Relaxed structures: Na2MnTeO6

In Na2MnTeO6, one O atom in 24 (3-fold site) was replaced by N, F or Se. All runs used one cell of 40 atoms, in which the atoms and the lattice relaxed.

Na2MnTeO6 (R3), spin-polarized, relaxed in r2SCAN:
{"group": "R3", "cell": {"a": 5.109, "c": 15.845}, "sites": [["Mn", "3a", 0, 0, 0.4753], ["Na", "3a", 0, 0, 0.2807], ["Na", "3a", 0, 0, 0.9981], ["O", "9b", 0.0105, 0.3884, 0.0697], ["O", "9b", 0.0521, 0.7152, 0.5393], ["Te", "3a", 0, 0, 0.8008]]}

Na2MnTeO6 (R3), spin-polarized, relaxed in PBEsol:
{"group": "R3", "cell": {"a": 5.118, "c": 15.927}, "sites": [["Mn", "3a", 0, 0, 0.4752], ["Na", "3a", 0, 0, 0.2795], ["Na", "3a", 0, 0, 0.9991], ["O", "9b", 0.0134, 0.3906, 0.0698], ["O", "9b", 0.0522, 0.7181, 0.5393], ["Te", "3a", 0, 0, 0.8008]]}

Na2MnTeO6 (R3), spin-polarized, relaxed in HSE06:
{"group": "R3", "cell": {"a": 5.099, "c": 15.979}, "sites": [["Mn", "3a", 0, 0, 0.4748], ["Na", "3a", 0, 0, 0.2795], ["Na", "3a", 0, 0, 0.9993], ["O", "9b", 0.0095, 0.3891, 0.0708], ["O", "9b", 0.0528, 0.7159, 0.5381], ["Te", "3a", 0, 0, 0.8012]]}

N substituting for O (3-fold site) in Na2MnTeO6 (R3), 1 in 24, spin-polarized, relaxed in r2SCAN (doubtful):
40
Lattice="-5.088 -2.9326 5.2679 5.1411 -2.9477 5.3106 0.0134 5.9178 5.3101" pbc="T T T"
Mn -2.534 -1.459 3.012
Mn 2.575 -1.47 3.05
Mn -0.005 2.966 3.052
Te 0.022 0.014 3.165
O -1.001 -1.284 4.159
O 1.635 -0.229 4.19
O -0.596 1.523 4.191
Na 0.032 -2.945 5.317
Na 5.107 -2.949 5.34
Na 2.577 1.482 5.359
Na -2.559 -1.531 6.046
Na 2.596 -1.454 6.142
Na 0.04 2.979 6.14
O -1.51 -3.138 7.307
O 3.603 -3.149 7.323
O -4.479 -1.453 7.3
O 0.66 -1.478 7.334
N -1.476 0.207 7.285
O 1.023 1.282 7.343
O -1.926 2.955 7.314
O 1.007 4.691 7.334
O 3.55 0.247 7.353
Mn -0.008 0.008 8.324
Te 0.051 -2.937 8.448
Te -2.537 1.515 8.474
Te 2.579 1.49 8.5
O -0.976 -4.208 9.466
O 1.667 -3.186 9.471
O -0.547 -1.419 9.483
O -3.549 0.205 9.466
O 1.577 0.251 9.534
O -0.923 1.25 9.507
O 4.214 1.251 9.505
O -3.141 3.033 9.475
O 1.997 3.033 9.507
Na 2.56 -1.445 10.605
Na 0.049 0.04 11.43
O 1.037 -1.646 12.635
O -1.914 0.019 12.62
O 1.032 1.738 12.62

N substituting for O (3-fold site) in Na2MnTeO6 (R3), 1 in 24, spin-polarized, relaxed in PBEsol:
40
Lattice="-5.0949 -2.9262 5.2874 5.1528 -2.956 5.3267 0.0031 5.9309 5.3342" pbc="T T T"
Mn -2.534 -1.451 3.029
Mn 2.58 -1.481 3.062
Mn -0.012 2.971 3.07
Te 0.027 0.016 3.181
O -1.014 -1.282 4.182
O 1.655 -0.238 4.205
O -0.594 1.538 4.211
Na 5.118 -2.961 5.344
Na 2.589 1.492 5.36
Na -2.55 -1.506 6.1
Na 2.597 -1.458 6.182
Na 0.034 2.975 6.188
O -1.517 -3.156 7.328
O 3.61 -3.163 7.349
O 0.635 -1.466 7.338
O -4.488 -1.428 7.331
N -1.436 0.244 7.326
O -1.945 2.994 7.349
O 3.566 0.244 7.383
O 1.017 1.257 7.366
O 1.011 4.697 7.369
Mn -0.069 0.009 8.312
Te 0.058 -2.941 8.469
Te -2.551 1.532 8.511
Te 2.571 1.482 8.541
O -0.985 -4.206 9.502
O 1.683 -3.188 9.502
O -0.522 -1.387 9.504
O -3.58 0.219 9.511
O -0.926 1.234 9.546
O 4.224 1.238 9.544
O 1.997 3.05 9.546
O -3.151 3.065 9.518
O 1.546 0.257 9.572
Na 2.565 -1.432 10.627
Na 0.034 2.974 10.645
Na 0.048 0.048 11.485
O 1.034 -1.658 12.675
O -1.935 0.035 12.67
O 1.046 1.747 12.665

F substituting for O (3-fold site) in Na2MnTeO6 (R3), 1 in 24, spin-polarized, relaxed in r2SCAN (doubtful: the result may have an error that comes from the set-up or the analysis):
40
Lattice="-5.1271 -2.9566 5.2411 5.1859 -2.9726 5.2888 0.0156 5.9437 5.273" pbc="T T T"
Mn -2.559 -1.452 3.015
Mn 2.598 -1.481 3.033
Mn -0.005 2.97 3.044
Te 0.026 0.005 3.161
O -1.016 -1.275 4.169
O 1.654 -0.224 4.166
O -0.581 1.528 4.186
Na 5.133 -2.946 5.344
Na -2.572 -1.539 6.071
Na 2.618 -1.468 6.117
Na 0.049 2.95 6.147
F -1.778 0.3 7.061
O -1.516 -3.201 7.241
O 0.646 -1.581 7.209
O 3.638 -3.185 7.304
O -4.53 -1.485 7.26
O 3.602 0.228 7.345
O 1.116 1.246 7.301
O -1.956 2.948 7.296
O 1.007 4.697 7.297
Mn 0.149 -0.07 8.295
Te 0.05 -2.992 8.378
Te 2.643 1.504 8.484
Te -2.627 1.566 8.455
O -1.008 1.212 9.332
O -0.985 -4.242 9.415
O 1.681 -3.199 9.411
O -0.527 -1.471 9.408
O -3.558 0.19 9.402
O 4.309 1.267 9.456
O -3.184 3.072 9.467
O 2.038 3.064 9.459
O 1.696 0.339 9.619
Na 2.595 -1.454 10.54
Na 0.04 2.92 10.501
Na -2.497 -1.47 10.562
Na 0.054 0.013 11.36
O 1.038 -1.654 12.582
O -1.901 0.004 12.558
O 1.052 1.678 12.565

F substituting for O (3-fold site) in Na2MnTeO6 (R3), 1 in 24, spin-polarized, relaxed in PBEsol (doubtful: the result may have an error that comes from the set-up or the analysis):
40
Lattice="-5.1336 -2.9612 5.2688 5.2002 -2.9799 5.3228 0.0171 5.9509 5.3012" pbc="T T T"
Mn -2.561 -1.455 3.034
Mn 2.604 -1.483 3.054
Mn -0.002 2.972 3.063
Te 0.029 0.003 3.178
O -1.029 -1.282 4.19
O 1.669 -0.236 4.189
O -0.573 1.542 4.209
Na 5.147 -2.955 5.362
Na -2.573 -1.546 6.12
Na 2.625 -1.476 6.173
Na 0.053 2.947 6.201
F -1.765 0.312 7.081
O -1.517 -3.219 7.284
O 3.646 -3.206 7.348
O 0.645 -1.564 7.263
O -4.541 -1.475 7.299
O 1.116 1.224 7.347
O -1.964 2.968 7.332
O 1.03 4.701 7.337
O 3.627 0.223 7.391
Te 0.057 -3 8.43
Mn 0.161 -0.074 8.355
Te 2.654 1.504 8.532
Te -2.626 1.565 8.493
O -3.571 0.185 9.45
O -0.993 1.201 9.373
O -0.996 -4.253 9.471
O 1.698 -3.216 9.469
O -0.516 -1.459 9.466
O 4.326 1.251 9.516
O -3.18 3.085 9.515
O 2.047 3.075 9.512
O 1.681 0.333 9.669
Na 0.041 2.924 10.542
Na -2.498 -1.475 10.604
Na 2.609 -1.46 10.579
Na 0.062 0.01 11.451
O -1.907 0.013 12.626
O 1.078 1.682 12.636
O 1.037 -1.673 12.655

F substituting for O (3-fold site) in Na2MnTeO6 (R3), 1 in 24, spin-polarized, relaxed in HSE06 (doubtful: the result may have an error that comes from the set-up or the analysis):
40
Lattice="-5.1133 -2.9529 5.2855 5.1896 -2.9711 5.3496 0.0224 5.9285 5.3199" pbc="T T T"
Mn -2.552 -1.446 3.049
Mn 2.602 -1.483 3.075
Mn -0.001 2.962 3.08
Te 0.033 0.002 3.184
O -1.01 -1.263 4.189
O 1.648 -0.23 4.191
O -0.566 1.519 4.207
Na 5.13 -2.943 5.387
Na -2.562 -1.554 6.139
Na 2.624 -1.472 6.201
Na 0.061 2.936 6.231
F -1.776 0.305 7.132
O -1.496 -3.204 7.329
O 0.654 -1.584 7.3
O -4.513 -1.489 7.342
O 3.653 -3.186 7.402
O 3.616 0.22 7.444
O 1.138 1.232 7.391
O -1.949 2.942 7.378
O 1.021 4.683 7.386
Mn 0.161 -0.077 8.382
Te 0.062 -2.993 8.454
Te -2.616 1.562 8.52
Te 2.655 1.492 8.562
O -1.005 1.205 9.389
O -0.97 -4.234 9.488
O 1.684 -3.198 9.487
O -0.511 -1.481 9.482
O -3.542 0.197 9.468
O 4.311 1.258 9.534
O 2.054 3.047 9.533
O -3.163 3.061 9.535
O 1.716 0.337 9.698
Na -2.484 -1.47 10.641
Na 2.614 -1.459 10.625
Na 0.053 2.913 10.578
Na 0.083 0.004 11.493
O 1.057 -1.659 12.727
O -1.878 -0.007 12.697
O 1.075 1.671 12.707

Se substituting for O (3-fold site) in Na2MnTeO6 (R3), 1 in 24, spin-polarized, relaxed in r2SCAN:
40
Lattice="-5.0531 -2.9128 5.2644 5.3414 -2.9782 5.5055 0.0872 5.9553 5.4207" pbc="T T T"
Mn -2.501 -1.454 3.034
Mn 0.002 2.999 3.126
Mn 2.708 -1.422 3.19
Te 0.077 0.029 3.21
O -0.924 -1.33 4.151
O -0.584 1.535 4.225
O 1.698 -0.175 4.267
Na -2.71 -2.096 6.122
Na 2.844 -1.435 6.349
Na 0.146 2.965 6.319
Se -1.309 0.018 6.93
O -4.444 -1.392 7.347
O -1.852 3.043 7.425
O 3.861 -3.172 7.549
O -1.24 -3.13 7.46
O 1.236 4.799 7.49
O 3.758 0.28 7.62
O 1.285 1.336 7.583
O 1.038 -1.462 7.655
Te -2.481 1.538 8.519
Mn 0.319 0.022 8.604
Te 0.29 -2.941 8.661
Te 2.82 1.574 8.733
O -0.834 -4.168 9.647
O -3.513 0.261 9.557
O -0.848 1.253 9.564
O -3.079 3.034 9.551
O 1.861 -3.255 9.727
O -0.31 -1.416 9.704
O 2.2 3.118 9.737
O 1.753 0.405 9.834
O 4.405 1.263 9.781
Na -2.354 -1.365 10.726
Na 2.684 -1.382 10.667
Na 0.213 2.963 10.778
Na 5.276 2.97 10.899
Na 0.305 0.097 11.729
O 1.243 -1.584 12.925
O -1.634 0.126 12.872
O 1.337 1.778 12.937

Se substituting for O (3-fold site) in Na2MnTeO6 (R3), 1 in 24, spin-polarized, relaxed in PBEsol:
40
Lattice="-5.0539 -2.9079 5.2738 5.3553 -2.9719 5.5285 0.0946 5.9734 5.453" pbc="T T T"
Mn -2.502 -1.449 3.044
Mn 0.009 3.009 3.149
Mn 2.712 -1.417 3.202
Te 0.082 0.036 3.229
O -0.944 -1.323 4.176
O 1.714 -0.183 4.289
O -0.572 1.555 4.254
Na -2.706 -2.063 6.136
Na 2.858 -1.422 6.39
Na 0.158 2.985 6.371
Se -1.27 0.039 6.959
O -4.437 -1.364 7.376
O -1.243 -3.123 7.478
O -1.846 3.081 7.459
O 1.257 4.816 7.536
O 3.872 -3.166 7.582
O 1.291 1.337 7.614
O 1.044 -1.431 7.685
O 3.791 0.292 7.657
Te -2.471 1.554 8.549
Mn 0.329 0.036 8.647
Te 0.297 -2.93 8.687
Te 2.835 1.591 8.77
O -3.52 0.274 9.592
O -0.827 1.256 9.603
O -3.068 3.063 9.591
O -0.841 -4.164 9.673
O -0.298 -1.393 9.741
O 1.878 -3.257 9.761
O 4.429 1.268 9.828
O 2.215 3.148 9.782
O 1.749 0.418 9.878
Na -2.351 -1.351 10.736
Na 2.701 -1.38 10.687
Na 0.219 2.979 10.799
Na 5.29 2.985 10.932
Na 0.326 0.118 11.798
O -1.627 0.167 12.917
O 1.256 -1.575 12.973
O 1.371 1.808 12.99

Se substituting for O (3-fold site) in Na2MnTeO6 (R3), 1 in 24, spin-polarized, relaxed in HSE06:
40
Lattice="-5.0259 -2.906 5.308 5.3517 -2.9752 5.5863 0.1029 5.9429 5.4818" pbc="T T T"
Mn -2.485 -1.439 3.075
Mn 2.713 -1.43 3.242
Te 0.094 0.031 3.24
Mn 0.016 2.995 3.178
O -0.917 -1.301 4.185
O 1.699 -0.184 4.298
O -0.557 1.526 4.257
Na -2.68 -2.111 6.199
Na 0.176 2.959 6.434
Na 2.872 -1.433 6.464
Se -1.293 0.035 7.022
O -4.395 -1.386 7.445
O -1.819 3.047 7.54
O -1.207 -3.14 7.553
O 1.263 4.784 7.605
O 3.897 -3.168 7.669
O 1.04 -1.464 7.738
O 3.792 0.27 7.748
O 1.32 1.318 7.687
Te -2.451 1.547 8.612
Te 0.311 -2.937 8.743
Mn 0.342 0.015 8.697
Te 2.843 1.558 8.834
O -3.48 0.28 9.647
O -0.828 1.25 9.64
O -0.807 -4.154 9.732
O -3.032 3.038 9.652
O 1.87 -3.231 9.813
O -0.294 -1.42 9.773
O 2.225 3.095 9.832
O 1.783 0.392 9.927
O 4.415 1.255 9.888
Na -2.332 -1.364 10.799
Na 2.733 -1.39 10.769
Na 0.23 2.964 10.857
Na 5.285 2.959 11.006
Na 0.365 0.094 11.894
O -1.585 0.114 13.036
O 1.292 -1.576 13.112
O 1.388 1.77 13.114
